Relaxed structures from a DFT study of the surface groups on Mo(110), with half a layer of O in threefold hollows (2×1)

They can include metastable forms, forms that only their symmetry keeps from distorting, and reference structures, such as a clean host or a free molecule. Many lattices were held, and may come from another functional. Learned potentials proposed many of the starting structures, and made any amorphous part.

A slab (64 Mo and 8 O atoms), relaxed in r2SCAN+rVV10 with the first 32 atoms held:
72
Lattice="10.8912 0 0 -3.6304 10.2683 0 0 0 18" pbc="T T F"
Mo 0.908 1.284 4.75
Mo 3.63 1.284 4.75
Mo 6.353 1.284 4.75
Mo 9.076 1.284 4.75
Mo 0 3.851 4.75
Mo 2.723 3.851 4.75
Mo 5.446 3.851 4.75
Mo 8.168 3.851 4.75
Mo -0.908 6.418 4.75
Mo 1.815 6.418 4.75
Mo 4.538 6.418 4.75
Mo 7.261 6.418 4.75
Mo -1.815 8.985 4.75
Mo 0.908 8.985 4.75
Mo 3.63 8.985 4.75
Mo 6.353 8.985 4.75
Mo 0 0 6.973
Mo 2.723 0 6.973
Mo 5.446 0 6.973
Mo 8.168 0 6.973
Mo -0.908 2.567 6.973
Mo 1.815 2.567 6.973
Mo 4.538 2.567 6.973
Mo 7.261 2.567 6.973
Mo -1.815 5.134 6.973
Mo 0.908 5.134 6.973
Mo 3.63 5.134 6.973
Mo 6.353 5.134 6.973
Mo -2.723 7.701 6.973
Mo 0 7.701 6.973
Mo 2.723 7.701 6.973
Mo 5.446 7.701 6.973
Mo 0.904 1.29 9.234
Mo 3.611 1.299 9.174
Mo 6.35 1.29 9.234
Mo 9.057 1.299 9.174
Mo -0.003 3.857 9.233
Mo 2.704 3.866 9.174
Mo 5.442 3.857 9.233
Mo 8.149 3.866 9.174
Mo -0.911 6.424 9.234
Mo 1.796 6.433 9.174
Mo 4.535 6.424 9.234
Mo 7.242 6.433 9.174
Mo -1.818 8.991 9.233
Mo 0.888 9 9.174
Mo 3.627 8.991 9.233
Mo 6.334 9 9.174
Mo 5.33 0.077 11.371
Mo 10.775 0.076 11.371
Mo 1.843 2.534 11.442
Mo 7.289 2.534 11.442
Mo 4.422 2.644 11.371
Mo 9.868 2.644 11.37
Mo 0.936 5.101 11.442
Mo 6.381 5.101 11.442
Mo 3.514 5.211 11.371
Mo 8.96 5.211 11.371
Mo 0.028 7.668 11.442
Mo 5.474 7.668 11.442
Mo 2.607 7.778 11.371
Mo 8.053 7.778 11.371
Mo -0.879 10.236 11.442
Mo 4.566 10.236 11.442
O 1.304 0.911 12.568
O 6.749 0.911 12.568
O 0.396 3.478 12.568
O 5.842 3.478 12.568
O -0.512 6.045 12.568
O 4.934 6.045 12.568
O -1.419 8.612 12.568
O 4.027 8.613 12.567

A slab (64 Mo and 8 O atoms), relaxed in rev-vdW-DF2 with the first 32 atoms held:
72
Lattice="10.8912 0 0 -3.6304 10.2683 0 0 0 18" pbc="T T F"
Mo 0.908 1.284 4.75
Mo 3.63 1.284 4.75
Mo 6.353 1.284 4.75
Mo 9.076 1.284 4.75
Mo 0 3.851 4.75
Mo 2.723 3.851 4.75
Mo 5.446 3.851 4.75
Mo 8.168 3.851 4.75
Mo -0.908 6.418 4.75
Mo 1.815 6.418 4.75
Mo 4.538 6.418 4.75
Mo 7.261 6.418 4.75
Mo -1.815 8.985 4.75
Mo 0.908 8.985 4.75
Mo 3.63 8.985 4.75
Mo 6.353 8.985 4.75
Mo 0 0 6.973
Mo 2.723 0 6.973
Mo 5.446 0 6.973
Mo 8.168 0 6.973
Mo -0.908 2.567 6.973
Mo 1.815 2.567 6.973
Mo 4.538 2.567 6.973
Mo 7.261 2.567 6.973
Mo -1.815 5.134 6.973
Mo 0.908 5.134 6.973
Mo 3.63 5.134 6.973
Mo 6.353 5.134 6.973
Mo -2.723 7.701 6.973
Mo 0 7.701 6.973
Mo 2.723 7.701 6.973
Mo 5.446 7.701 6.973
Mo 0.902 1.29 9.23
Mo 3.61 1.3 9.17
Mo 6.348 1.29 9.23
Mo 9.056 1.3 9.17
Mo -0.005 3.857 9.23
Mo 2.702 3.867 9.17
Mo 5.44 3.857 9.23
Mo 8.148 3.867 9.17
Mo -0.913 6.425 9.23
Mo 1.795 6.434 9.17
Mo 4.533 6.425 9.23
Mo 7.241 6.434 9.17
Mo -1.821 8.992 9.23
Mo 0.887 9.001 9.17
Mo 3.625 8.991 9.23
Mo 6.333 9.001 9.17
Mo 5.328 0.084 11.367
Mo 10.774 0.084 11.367
Mo 1.834 2.542 11.431
Mo 7.279 2.543 11.431
Mo 4.42 2.651 11.366
Mo 9.866 2.652 11.366
Mo 0.926 5.11 11.431
Mo 6.372 5.11 11.431
Mo 3.513 5.218 11.367
Mo 8.959 5.218 11.367
Mo 0.018 7.677 11.431
Mo 5.464 7.677 11.431
Mo 2.605 7.785 11.367
Mo 8.051 7.786 11.366
Mo -0.889 10.244 11.431
Mo 4.556 10.244 11.431
O 1.308 0.916 12.571
O 6.753 0.916 12.571
O 0.4 3.483 12.571
O 5.846 3.483 12.571
O -0.508 6.05 12.571
O 4.938 6.05 12.571
O -1.415 8.617 12.571
O 4.031 8.617 12.571

A slab (64 Mo and 8 O atoms), relaxed in PBEsol with the first 32 atoms held:
72
Lattice="10.8912 0 0 -3.6304 10.2683 0 0 0 18" pbc="T T F"
Mo 0.908 1.284 4.75
Mo 3.63 1.284 4.75
Mo 6.353 1.284 4.75
Mo 9.076 1.284 4.75
Mo 0 3.851 4.75
Mo 2.723 3.851 4.75
Mo 5.446 3.851 4.75
Mo 8.168 3.851 4.75
Mo -0.908 6.418 4.75
Mo 1.815 6.418 4.75
Mo 4.538 6.418 4.75
Mo 7.261 6.418 4.75
Mo -1.815 8.985 4.75
Mo 0.908 8.985 4.75
Mo 3.63 8.985 4.75
Mo 6.353 8.985 4.75
Mo 0 0 6.973
Mo 2.723 0 6.973
Mo 5.446 0 6.973
Mo 8.168 0 6.973
Mo -0.908 2.567 6.973
Mo 1.815 2.567 6.973
Mo 4.538 2.567 6.973
Mo 7.261 2.567 6.973
Mo -1.815 5.134 6.973
Mo 0.908 5.134 6.973
Mo 3.63 5.134 6.973
Mo 6.353 5.134 6.973
Mo -2.723 7.701 6.973
Mo 0 7.701 6.973
Mo 2.723 7.701 6.973
Mo 5.446 7.701 6.973
Mo 3.611 1.3 9.146
Mo 9.056 1.3 9.146
Mo 2.703 3.867 9.146
Mo 8.149 3.867 9.146
Mo 1.795 6.434 9.146
Mo 7.241 6.434 9.146
Mo 0.888 9.001 9.146
Mo 6.333 9.001 9.146
Mo 0.901 1.291 9.202
Mo 6.347 1.291 9.202
Mo -0.006 3.858 9.202
Mo 5.439 3.858 9.202
Mo -0.914 6.425 9.202
Mo 4.532 6.425 9.202
Mo -1.821 8.992 9.202
Mo 3.624 8.992 9.202
Mo 5.334 0.085 11.315
Mo 10.78 0.085 11.315
Mo 4.426 2.653 11.315
Mo 9.872 2.653 11.315
Mo 3.519 5.22 11.315
Mo 8.964 5.219 11.315
Mo 2.611 7.787 11.315
Mo 8.057 7.787 11.315
Mo 1.831 2.54 11.38
Mo 7.277 2.54 11.38
Mo 0.924 5.107 11.38
Mo 6.369 5.107 11.38
Mo 0.016 7.674 11.38
Mo 5.462 7.674 11.38
Mo -0.892 10.242 11.38
Mo 4.554 10.242 11.38
O 1.314 0.913 12.506
O 6.76 0.913 12.506
O 0.407 3.48 12.506
O 5.852 3.48 12.506
O -0.501 6.047 12.506
O 4.945 6.047 12.506
O -1.408 8.614 12.506
O 4.037 8.614 12.506
